Relaxed structures from a DFT study of Mn on Rh's site at the 1/2⟨110⟩ edge dislocation in Rh (Fm-3m)

They can include metastable forms and reference structures, such as a clean host or a free molecule. Learned potentials proposed many of the starting structures, and made any amorphous part.

The defect in the dipole's cell (MnRh743, net moment 2 μB), relaxed in PBEsol with the first 502 atoms held:
744
Lattice="41.6992 0 0 0.0692 26.1953 2.3156 0 0 9.2623" pbc="T T T"
Rh 16.78 1.034 0.742
Rh 36.153 1.019 0.745
Rh 14 1.176 0.719
Rh 38.925 1.153 0.724
Rh 0.006 1.285 0.7
Rh 11.214 1.309 0.691
Rh 2.791 1.379 0.671
Rh 5.601 1.407 0.656
Rh 8.422 1.389 0.664
Rh 22.491 7.32 0.716
Rh 25.157 7.276 0.715
Rh 27.825 7.275 0.715
Rh 30.493 7.317 0.715
Rh 19.832 7.403 0.717
Rh 33.156 7.396 0.716
Rh 17.188 7.516 0.725
Rh 35.806 7.503 0.72
Rh 38.43 7.634 0.739
Rh 22.314 0.795 0.788
Rh 19.55 0.901 0.766
Rh 14.578 7.658 0.751
Rh 12.017 7.824 0.811
Rh 41.007 7.792 0.788
Rh 1.848 7.905 0.868
Rh 4.384 7.889 0.949
Rh 9.481 7.899 0.9
Rh 6.939 7.875 0.963
Rh 7.033 3.547 1.344
Rh 12.718 3.399 1.441
Rh 1.308 3.503 1.411
Rh 9.903 3.521 1.391
Rh 4.162 3.551 1.354
Rh 23.738 2.932 1.529
Rh 26.478 2.904 1.532
Rh 29.216 2.93 1.529
Rh 20.998 3.008 1.517
Rh 31.953 3.004 1.519
Rh 18.252 3.119 1.499
Rh 34.696 3.109 1.502
Rh 37.447 3.234 1.481
Rh 15.493 3.253 1.474
Rh 40.213 3.371 1.452
Rh 21.224 9.548 1.485
Rh 18.597 9.649 1.496
Rh 15.987 9.783 1.515
Rh 37.022 9.764 1.509
Rh 13.395 9.936 1.548
Rh 39.62 9.91 1.537
Rh 16.181 16.405 1.539
Rh 0.509 10.043 1.577
Rh 3.093 10.103 1.615
Rh 5.663 10.103 1.632
Rh 8.229 10.099 1.623
Rh 10.809 10.058 1.59
Rh 13.569 16.535 1.557
Rh 0.388 16.619 1.567
Rh 10.941 16.633 1.568
Rh 3.026 16.684 1.574
Rh 5.665 16.708 1.577
Rh 8.304 16.691 1.575
Rh 5.607 5.671 1.94
Rh 2.731 5.662 2.002
Rh 8.459 5.662 1.965
Rh 11.401 5.601 2.108
Rh 16.992 5.339 2.244
Rh 35.967 5.327 2.25
Rh 14.24 5.472 2.208
Rh 38.702 5.452 2.223
Rh 41.498 5.583 2.156
Rh 7.062 25.436 2.25
Rh 22.426 5.138 2.272
Rh 25.132 5.09 2.277
Rh 27.836 5.09 2.277
Rh 30.541 5.136 2.273
Rh 19.714 5.225 2.262
Rh 33.25 5.219 2.264
Rh 19.958 11.789 2.258
Rh 17.351 11.916 2.278
Rh 38.263 12.043 2.299
Rh 14.754 12.065 2.305
Rh 12.157 12.201 2.336
Rh 40.862 12.181 2.328
Rh 17.592 18.531 2.305
Rh 14.976 18.669 2.328
Rh 1.667 18.846 2.336
Rh 12.33 18.779 2.334
Rh 40.704 18.763 2.335
Rh 4.334 18.893 2.336
Rh 7.002 18.897 2.336
Rh 9.669 18.858 2.336
Rh 18.145 25.012 2.33
Rh 37.693 25.135 2.309
Rh 15.367 25.154 2.306
Rh 12.598 25.284 2.283
Rh 40.458 25.262 2.287
Rh 1.52 25.368 2.266
Rh 4.286 25.429 2.251
Rh 9.834 25.385 2.261
Rh 1.765 12.274 2.36
Rh 4.365 12.309 2.383
Rh 6.959 12.308 2.386
Rh 9.555 12.281 2.368
Rh 15.391 1.105 3.046
Rh 37.538 1.086 3.05
Rh 12.607 1.247 3.021
Rh 40.314 1.221 3.028
Rh 1.398 1.339 3
Rh 4.191 1.401 2.976
Rh 7.014 1.404 2.972
Rh 9.82 1.358 2.991
Rh 23.824 7.293 3.031
Rh 26.491 7.27 3.03
Rh 29.16 7.291 3.031
Rh 21.16 7.357 3.032
Rh 31.826 7.352 3.031
Rh 34.484 7.447 3.033
Rh 18.507 7.456 3.035
Rh 15.878 7.583 3.05
Rh 37.122 7.566 3.042
Rh 20.932 0.843 3.093
Rh 18.166 0.966 3.069
Rh 13.291 7.742 3.093
Rh 39.725 7.71 3.074
Rh 0.58 7.864 3.14
Rh 18.713 14.05 3.051
Rh 16.117 14.2 3.079
Rh 13.514 14.338 3.102
Rh 39.507 14.319 3.099
Rh 0.423 14.427 3.116
Rh 10.9 14.44 3.12
Rh 3.044 14.491 3.131
Rh 5.663 14.512 3.139
Rh 8.281 14.496 3.134
Rh 16.527 20.783 3.133
Rh 13.798 20.905 3.111
Rh 0.26 20.987 3.099
Rh 11.084 21.003 3.098
Rh 2.967 21.057 3.092
Rh 5.671 21.086 3.089
Rh 8.376 21.067 3.091
Rh 3.115 7.908 3.229
Rh 10.748 7.88 3.169
Rh 5.66 7.875 3.282
Rh 8.213 7.888 3.255
Rh 2.727 3.541 3.696
Rh 5.598 3.55 3.658
Rh 8.47 3.543 3.677
Rh 11.318 3.47 3.736
Rh 25.108 2.911 3.847
Rh 27.847 2.91 3.847
Rh 22.369 2.965 3.84
Rh 30.584 2.962 3.841
Rh 19.627 3.06 3.824
Rh 33.324 3.054 3.827
Rh 16.875 3.184 3.803
Rh 36.07 3.17 3.808
Rh 14.108 3.325 3.774
Rh 38.828 3.302 3.783
Rh 41.604 3.441 3.75
Rh 22.541 9.511 3.796
Rh 19.909 9.594 3.805
Rh 17.29 9.713 3.82
Rh 35.717 9.698 3.815
Rh 38.323 9.835 3.837
Rh 14.689 9.859 3.846
Rh 17.48 16.331 3.841
Rh 1.567 23.199 3.843
Rh 9.782 23.215 3.841
Rh 4.304 23.256 3.836
Rh 7.043 23.263 3.835
Rh 12.102 10.006 3.884
Rh 40.914 9.983 3.872
Rh 1.802 10.084 3.913
Rh 4.38 10.106 3.942
Rh 6.945 10.101 3.946
Rh 9.517 10.087 3.924
Rh 14.877 16.474 3.865
Rh 12.256 16.589 3.879
Rh 40.77 16.573 3.879
Rh 1.706 16.656 3.886
Rh 4.346 16.701 3.892
Rh 6.985 16.704 3.892
Rh 9.623 16.667 3.887
Rh 18.038 22.864 3.904
Rh 15.274 23.003 3.876
Rh 12.524 23.124 3.856
Rh 40.526 23.104 3.858
Rh 9.921 5.642 4.338
Rh 4.181 5.672 4.271
Rh 7.027 5.668 4.258
Rh 1.252 5.631 4.398
Rh 15.623 5.404 4.545
Rh 12.839 5.542 4.488
Rh 40.089 5.519 4.515
Rh 23.779 5.109 4.591
Rh 26.484 5.084 4.593
Rh 29.188 5.107 4.591
Rh 21.071 5.178 4.583
Rh 31.895 5.173 4.585
Rh 18.355 5.279 4.57
Rh 34.607 5.27 4.573
Rh 37.33 5.388 4.554
Rh 18.653 11.848 4.583
Rh 16.052 11.989 4.606
Rh 13.456 12.138 4.636
Rh 39.562 12.115 4.629
Rh 16.289 18.604 4.635
Rh 13.655 18.728 4.648
Rh 16.755 25.083 4.633
Rh 13.981 25.221 4.61
Rh 39.076 25.2 4.614
Rh 0.14 25.319 4.592
Rh 11.216 25.34 4.587
Rh 2.901 25.405 4.573
Rh 5.673 25.44 4.565
Rh 8.449 25.417 4.569
Rh 0.464 12.235 4.659
Rh 10.856 12.248 4.668
Rh 3.066 12.298 4.689
Rh 5.662 12.311 4.703
Rh 8.256 12.3 4.695
Rh 0.334 18.808 4.651
Rh 11.001 18.823 4.651
Rh 3 18.874 4.652
Rh 5.669 18.9 4.652
Rh 8.336 18.883 4.652
Rh 19.538 24.941 4.658
Rh 0.006 1.285 5.331
Rh 11.214 1.309 5.322
Rh 2.791 1.379 5.302
Rh 5.601 1.407 5.287
Rh 8.422 1.389 5.295
Rh 22.491 7.32 5.347
Rh 25.157 7.276 5.346
Rh 27.825 7.275 5.346
Rh 30.493 7.317 5.347
Rh 19.832 7.403 5.348
Rh 33.156 7.396 5.347
Rh 22.314 0.795 5.419
Rh 19.55 0.901 5.397
Rh 16.78 1.034 5.373
Rh 36.153 1.019 5.376
Rh 14 1.176 5.35
Rh 38.925 1.153 5.355
Rh 17.188 7.516 5.356
Rh 35.806 7.503 5.351
Rh 38.43 7.634 5.37
Rh 14.578 7.658 5.382
Rh 12.017 7.824 5.443
Rh 41.007 7.792 5.419
Rh 17.415 14.124 5.381
Rh 14.817 14.272 5.407
Rh 12.208 14.394 5.427
Rh 40.813 14.378 5.423
Rh 1.733 14.465 5.44
Rh 9.59 14.474 5.443
Rh 15.16 20.847 5.436
Rh 40.603 20.94 5.42
Rh 1.614 21.026 5.41
Rh 9.729 21.04 5.409
Rh 12.44 20.958 5.419
Rh 4.32 21.077 5.406
Rh 7.023 21.083 5.405
Rh 1.848 7.905 5.5
Rh 9.481 7.899 5.531
Rh 4.354 14.506 5.452
Rh 6.972 14.509 5.454
Rh 17.906 20.715 5.468
Rh 4.384 7.889 5.58
Rh 6.939 7.875 5.594
Rh 1.308 3.503 6.042
Rh 7.033 3.547 5.975
Rh 9.903 3.521 6.022
Rh 4.162 3.551 5.985
Rh 20.998 3.008 6.148
Rh 18.252 3.119 6.13
Rh 34.696 3.109 6.133
Rh 37.447 3.234 6.112
Rh 15.493 3.252 6.105
Rh 12.718 3.399 6.072
Rh 40.213 3.371 6.083
Rh 21.224 9.548 6.116
Rh 18.597 9.649 6.127
Rh 15.987 9.783 6.147
Rh 37.022 9.764 6.14
Rh 5.673 23.266 6.15
Rh 23.738 2.932 6.16
Rh 26.478 2.904 6.163
Rh 29.216 2.93 6.161
Rh 31.953 3.004 6.15
Rh 13.395 9.936 6.179
Rh 39.62 9.91 6.169
Rh 0.509 10.043 6.208
Rh 3.093 10.103 6.246
Rh 10.809 10.058 6.221
Rh 16.181 16.405 6.17
Rh 13.569 16.535 6.188
Rh 0.388 16.619 6.198
Rh 10.941 16.633 6.199
Rh 3.026 16.684 6.205
Rh 5.665 16.708 6.208
Rh 8.304 16.691 6.206
Rh 16.654 22.935 6.205
Rh 39.153 23.047 6.183
Rh 13.897 23.066 6.181
Rh 0.198 23.155 6.166
Rh 2.935 23.233 6.154
Rh 8.413 23.245 6.153
Rh 11.152 23.174 6.163
Rh 5.663 10.103 6.263
Rh 8.229 10.099 6.254
Rh 2.731 5.662 6.633
Rh 5.607 5.671 6.571
Rh 8.459 5.662 6.597
Rh 11.401 5.601 6.739
Rh 14.24 5.472 6.839
Rh 41.498 5.583 6.787
Rh 22.426 5.138 6.903
Rh 25.132 5.09 6.908
Rh 27.836 5.09 6.908
Rh 30.541 5.136 6.904
Rh 19.714 5.225 6.893
Rh 33.25 5.219 6.895
Rh 16.992 5.339 6.875
Rh 35.967 5.327 6.881
Rh 38.702 5.452 6.854
Rh 19.958 11.789 6.889
Rh 17.351 11.916 6.909
Rh 38.263 12.043 6.93
Rh 14.754 12.065 6.936
Rh 17.592 18.531 6.936
Rh 37.693 25.135 6.94
Rh 15.367 25.154 6.937
Rh 12.598 25.284 6.914
Rh 40.458 25.262 6.919
Rh 1.52 25.368 6.897
Rh 4.286 25.429 6.883
Rh 7.062 25.436 6.881
Rh 9.834 25.385 6.892
Rh 12.157 12.201 6.967
Rh 40.862 12.181 6.959
Rh 1.765 12.274 6.991
Rh 4.365 12.309 7.014
Rh 6.959 12.308 7.017
Rh 9.555 12.281 6.999
Rh 14.976 18.669 6.959
Rh 1.667 18.846 6.967
Rh 12.33 18.779 6.965
Rh 40.704 18.763 6.967
Rh 4.334 18.893 6.967
Rh 7.002 18.897 6.967
Rh 9.669 18.858 6.967
Rh 18.145 25.012 6.961
Rh 1.398 1.339 7.631
Rh 4.191 1.401 7.607
Rh 7.014 1.404 7.603
Rh 9.82 1.358 7.622
Rh 20.932 0.843 7.724
Rh 18.166 0.966 7.7
Rh 15.391 1.105 7.677
Rh 37.538 1.086 7.681
Rh 12.607 1.247 7.652
Rh 40.314 1.221 7.659
Rh 23.824 7.293 7.662
Rh 26.491 7.27 7.661
Rh 29.16 7.291 7.662
Rh 21.16 7.357 7.663
Rh 31.826 7.352 7.662
Rh 34.484 7.447 7.663
Rh 18.507 7.456 7.666
Rh 15.878 7.583 7.681
Rh 37.122 7.566 7.673
Rh 13.291 7.742 7.723
Rh 39.725 7.71 7.705
Rh 18.713 14.05 7.682
Rh 16.117 14.2 7.711
Rh 13.514 14.338 7.733
Rh 39.507 14.319 7.73
Rh 0.423 14.427 7.747
Rh 13.798 20.905 7.742
Rh 0.26 20.987 7.73
Rh 11.084 21.003 7.729
Rh 2.967 21.057 7.723
Rh 5.671 21.086 7.721
Rh 8.376 21.067 7.722
Rh 0.58 7.864 7.771
Rh 10.748 7.88 7.8
Rh 10.9 14.44 7.751
Rh 3.044 14.491 7.762
Rh 5.663 14.512 7.77
Rh 8.281 14.496 7.765
Rh 16.527 20.783 7.764
Rh 3.115 7.909 7.86
Rh 5.66 7.875 7.913
Rh 8.213 7.888 7.885
Rh 2.727 3.541 8.327
Rh 5.598 3.55 8.288
Rh 8.47 3.543 8.308
Rh 16.874 3.183 8.434
Rh 36.07 3.17 8.439
Rh 14.108 3.325 8.405
Rh 38.828 3.302 8.414
Rh 41.604 3.441 8.381
Rh 11.318 3.469 8.366
Rh 22.541 9.511 8.427
Rh 19.909 9.594 8.436
Rh 35.717 9.698 8.446
Rh 25.108 2.911 8.478
Rh 27.847 2.91 8.478
Rh 22.369 2.965 8.471
Rh 30.584 2.962 8.472
Rh 19.627 3.06 8.455
Rh 33.324 3.054 8.457
Rh 17.29 9.713 8.451
Rh 38.323 9.835 8.468
Rh 14.689 9.859 8.477
Rh 12.102 10.006 8.515
Rh 40.914 9.983 8.503
Rh 1.802 10.084 8.544
Rh 17.48 16.331 8.471
Rh 14.877 16.474 8.496
Rh 12.256 16.589 8.51
Rh 40.77 16.573 8.51
Rh 1.706 16.656 8.517
Rh 4.346 16.701 8.523
Rh 6.985 16.704 8.523
Rh 9.623 16.667 8.518
Rh 18.038 22.864 8.535
Rh 15.274 23.003 8.507
Rh 12.524 23.124 8.487
Rh 40.526 23.104 8.489
Rh 1.567 23.199 8.474
Rh 9.782 23.215 8.472
Rh 4.304 23.256 8.467
Rh 7.043 23.263 8.466
Rh 4.38 10.106 8.573
Rh 6.945 10.101 8.577
Rh 9.517 10.087 8.555
Rh 4.181 5.672 8.902
Rh 7.027 5.668 8.889
Rh 1.251 5.631 9.029
Rh 9.921 5.642 8.969
Rh 12.839 5.542 9.119
Rh 40.089 5.519 9.145
Rh 23.779 5.109 9.221
Rh 26.484 5.084 9.224
Rh 29.188 5.107 9.222
Rh 21.071 5.178 9.214
Rh 31.895 5.173 9.216
Rh 18.355 5.279 9.201
Rh 34.607 5.27 9.204
Rh 15.623 5.404 9.176
Rh 37.33 5.388 9.185
Rh 18.653 11.848 9.214
Rh 16.052 11.989 9.237
Rh 13.981 25.221 9.241
Rh 39.076 25.2 9.245
Rh 0.14 25.319 9.223
Rh 11.216 25.34 9.218
Rh 2.901 25.405 9.204
Rh 5.673 25.44 9.196
Rh 8.449 25.417 9.2
Rh 13.456 12.138 9.266
Rh 39.562 12.115 9.259
Rh 0.464 12.235 9.29
Rh 10.856 12.248 9.299
Rh 3.066 12.298 9.32
Rh 5.662 12.311 9.334
Rh 8.256 12.3 9.326
Rh 16.289 18.604 9.266
Rh 13.655 18.728 9.279
Rh 0.334 18.808 9.282
Rh 11.001 18.823 9.282
Rh 3 18.874 9.282
Rh 5.669 18.9 9.283
Rh 8.336 18.883 9.282
Rh 19.538 24.941 9.289
Rh 16.755 25.083 9.264
Rh 17.415 14.124 10.012
Rh 14.817 14.272 10.038
Rh 1.614 21.026 10.041
Rh 9.729 21.04 10.04
Rh 12.44 20.958 10.05
Rh 4.32 21.078 10.036
Rh 7.023 21.083 10.036
Rh 12.208 14.394 10.057
Rh 40.813 14.378 10.054
Rh 1.733 14.465 10.071
Rh 4.354 14.506 10.083
Rh 6.972 14.509 10.085
Rh 9.59 14.474 10.074
Rh 17.906 20.715 10.099
Rh 15.16 20.847 10.066
Rh 40.603 20.94 10.051
Rh 16.654 22.935 10.836
Rh 39.153 23.047 10.813
Rh 13.897 23.066 10.812
Rh 0.198 23.155 10.796
Rh 2.935 23.233 10.785
Rh 8.413 23.245 10.784
Rh 11.152 23.174 10.794
Rh 5.673 23.266 10.781
Rh 25.087 0.735 0.8
Rh 27.862 0.735 0.8
Rh 30.628 0.791 0.787
Rh 33.387 0.892 0.765
Rh 23.947 16.077 1.428
Rh 29.08 16.077 1.426
Rh 23.86 9.485 1.477
Rh 26.498 9.462 1.474
Rh 29.138 9.481 1.476
Rh 31.776 9.54 1.484
Rh 34.407 9.638 1.492
Rh 21.364 16.124 1.466
Rh 31.658 16.113 1.472
Rh 34.245 16.247 1.511
Rh 18.777 16.254 1.507
Rh 36.842 16.391 1.542
Rh 39.457 16.519 1.558
Rh 25.246 18.296 2.087
Rh 27.809 18.297 2.057
Rh 22.576 11.705 2.241
Rh 25.194 11.665 2.228
Rh 27.812 11.661 2.229
Rh 30.433 11.696 2.242
Rh 30.33 18.242 2.183
Rh 22.7 18.274 2.16
Rh 20.161 18.366 2.248
Rh 33.052 11.779 2.258
Rh 35.662 11.902 2.276
Rh 32.857 18.361 2.263
Rh 35.433 18.52 2.314
Rh 38.055 18.653 2.332
Rh 34.92 25.001 2.329
Rh 23.722 24.787 2.384
Rh 26.543 24.759 2.393
Rh 29.354 24.78 2.381
Rh 20.932 24.876 2.356
Rh 32.138 24.868 2.352
Rh 21.313 13.933 3.017
Rh 23.914 13.876 2.988
Rh 26.508 13.861 2.978
Rh 29.102 13.861 2.996
Rh 31.704 13.923 3.021
Rh 26.474 0.73 3.117
Rh 23.699 0.759 3.111
Rh 29.247 0.757 3.111
Rh 32.008 0.838 3.092
Rh 34.77 0.954 3.07
Rh 34.305 14.041 3.052
Rh 36.903 14.184 3.078
Rh 36.521 20.768 3.131
Rh 39.246 20.887 3.111
Rh 19.303 20.646 3.182
Rh 33.755 20.635 3.173
Rh 22.202 20.538 3.322
Rh 30.874 20.523 3.295
Rh 25.11 20.503 3.417
Rh 27.962 20.492 3.411
Rh 25.23 16.072 3.735
Rh 27.793 16.067 3.737
Rh 25.179 9.469 3.79
Rh 27.818 9.466 3.79
Rh 30.458 9.505 3.796
Rh 33.093 9.586 3.803
Rh 22.655 16.089 3.761
Rh 30.367 16.077 3.769
Rh 20.069 16.18 3.802
Rh 32.952 16.173 3.81
Rh 35.542 16.32 3.845
Rh 38.147 16.458 3.867
Rh 20.825 22.718 3.94
Rh 32.238 22.711 3.934
Rh 35.019 22.852 3.902
Rh 37.779 22.986 3.877
Rh 23.665 22.63 3.998
Rh 26.543 22.617 4.02
Rh 29.412 22.619 3.989
Rh 23.964 18.279 4.431
Rh 26.513 18.299 4.39
Rh 29.06 18.258 4.447
Rh 23.885 11.68 4.549
Rh 26.502 11.658 4.542
Rh 29.122 11.675 4.55
Rh 21.429 18.301 4.523
Rh 31.591 18.294 4.546
Rh 21.267 11.741 4.565
Rh 31.743 11.732 4.565
Rh 34.359 11.838 4.582
Rh 36.963 11.972 4.603
Rh 18.882 18.45 4.596
Rh 34.14 18.443 4.61
Rh 36.74 18.59 4.64
Rh 39.377 18.711 4.65
Rh 36.308 25.069 4.634
Rh 22.325 24.823 4.687
Rh 25.13 24.767 4.707
Rh 27.952 24.764 4.706
Rh 30.748 24.818 4.683
Rh 33.529 24.933 4.656
Rh 22.613 13.898 5.317
Rh 25.211 13.866 5.296
Rh 27.803 13.859 5.299
Rh 30.403 13.888 5.323
Rh 20.012 13.985 5.35
Rh 25.086 0.737 5.431
Rh 27.862 0.736 5.431
Rh 30.628 0.792 5.418
Rh 33.388 0.894 5.397
Rh 33.005 13.977 5.352
Rh 35.603 14.113 5.382
Rh 38.204 14.254 5.405
Rh 37.886 20.829 5.435
Rh 32.341 20.575 5.537
Rh 35.147 20.704 5.463
Rh 20.728 20.583 5.553
Rh 23.679 20.511 5.706
Rh 26.539 20.498 5.739
Rh 29.402 20.497 5.692
Rh 23.86 9.487 6.109
Rh 26.498 9.462 6.105
Rh 29.138 9.482 6.107
Rh 31.777 9.541 6.115
Rh 34.407 9.641 6.124
Rh 21.363 16.124 6.097
Rh 23.945 16.076 6.062
Rh 26.511 16.068 6.051
Rh 29.078 16.063 6.065
Rh 31.658 16.116 6.109
Rh 34.243 16.247 6.147
Rh 18.776 16.253 6.138
Rh 36.841 16.391 6.173
Rh 39.456 16.519 6.189
Rh 19.427 22.79 6.236
Rh 33.633 22.783 6.233
Rh 36.401 22.921 6.204
Rh 25.106 22.623 6.333
Rh 27.977 22.616 6.328
Rh 22.236 22.658 6.282
Rh 30.831 22.652 6.276
Rh 25.24 18.295 6.719
Rh 27.793 18.279 6.728
Rh 30.306 18.249 6.84
Rh 22.697 18.275 6.791
Rh 22.576 11.706 6.872
Rh 25.195 11.667 6.861
Rh 27.812 11.661 6.861
Rh 30.432 11.696 6.873
Rh 33.051 11.783 6.89
Rh 35.662 11.903 6.908
Rh 20.16 18.366 6.879
Rh 32.848 18.367 6.897
Rh 35.429 18.521 6.943
Rh 38.053 18.653 6.962
Rh 23.723 24.786 7.014
Rh 26.542 24.762 7.025
Rh 29.354 24.782 7.013
Rh 20.932 24.876 6.987
Rh 32.139 24.871 6.985
Rh 34.92 25.001 6.96
Rh 21.313 13.934 7.649
Rh 23.914 13.878 7.62
Rh 26.506 13.856 7.61
Rh 29.101 13.873 7.625
Rh 26.475 0.729 7.748
Rh 23.7 0.758 7.742
Rh 29.247 0.756 7.742
Rh 32.008 0.838 7.723
Rh 34.77 0.955 7.702
Rh 31.706 13.918 7.651
Rh 34.304 14.043 7.684
Rh 36.903 14.184 7.709
Rh 39.246 20.887 7.742
Rh 19.302 20.646 7.813
Rh 33.756 20.636 7.804
Rh 36.521 20.768 7.762
Rh 30.88 20.527 7.927
Rh 22.204 20.538 7.953
Rh 25.118 20.503 8.049
Rh 27.96 20.478 8.05
Rh 25.179 9.469 8.421
Rh 27.818 9.467 8.421
Rh 30.457 9.506 8.427
Rh 33.093 9.586 8.434
Rh 22.657 16.09 8.392
Rh 25.235 16.076 8.367
Rh 27.806 16.087 8.372
Rh 30.36 16.079 8.405
Rh 20.071 16.181 8.434
Rh 32.946 16.179 8.442
Rh 35.54 16.321 8.476
Rh 38.146 16.458 8.498
Rh 35.019 22.853 8.533
Rh 37.779 22.986 8.508
Rh 23.668 22.63 8.627
Rh 29.409 22.613 8.623
Rh 20.825 22.718 8.571
Rh 32.238 22.714 8.568
Rh 26.543 22.621 8.656
Rh 26.554 18.302 9.026
Rh 23.971 18.282 9.063
Mn 29.056 18.268 9.072
Rh 21.267 11.741 9.196
Rh 23.885 11.68 9.181
Rh 26.504 11.658 9.175
Rh 29.122 11.678 9.182
Rh 31.743 11.732 9.198
Rh 34.359 11.837 9.214
Rh 36.963 11.971 9.234
Rh 21.435 18.302 9.153
Rh 31.541 18.294 9.176
Rh 34.131 18.447 9.24
Rh 18.886 18.45 9.227
Rh 36.732 18.59 9.272
Rh 39.372 18.711 9.281
Rh 22.326 24.823 9.317
Rh 25.129 24.768 9.338
Rh 27.954 24.764 9.336
Rh 30.747 24.817 9.314
Rh 33.53 24.934 9.287
Rh 36.308 25.069 9.265
Rh 22.614 13.898 9.948
Rh 25.213 13.867 9.927
Rh 27.804 13.864 9.929
Rh 30.402 13.89 9.953
Rh 20.012 13.985 9.981
Rh 33.004 13.976 9.982
Rh 35.603 14.112 10.012
Rh 38.204 14.254 10.036
Rh 35.145 20.703 10.095
Rh 37.885 20.829 10.066
Rh 20.728 20.582 10.184
Rh 32.348 20.571 10.165
Rh 23.673 20.512 10.335
Rh 29.403 20.453 10.305
Rh 26.529 20.503 10.37
Rh 26.517 16.072 10.679
Rh 36.401 22.921 10.835
Rh 30.831 22.648 10.904
Rh 22.236 22.659 10.913
Rh 19.427 22.79 10.867
Rh 33.633 22.782 10.865
Rh 25.101 22.623 10.964
Rh 27.985 22.61 10.955
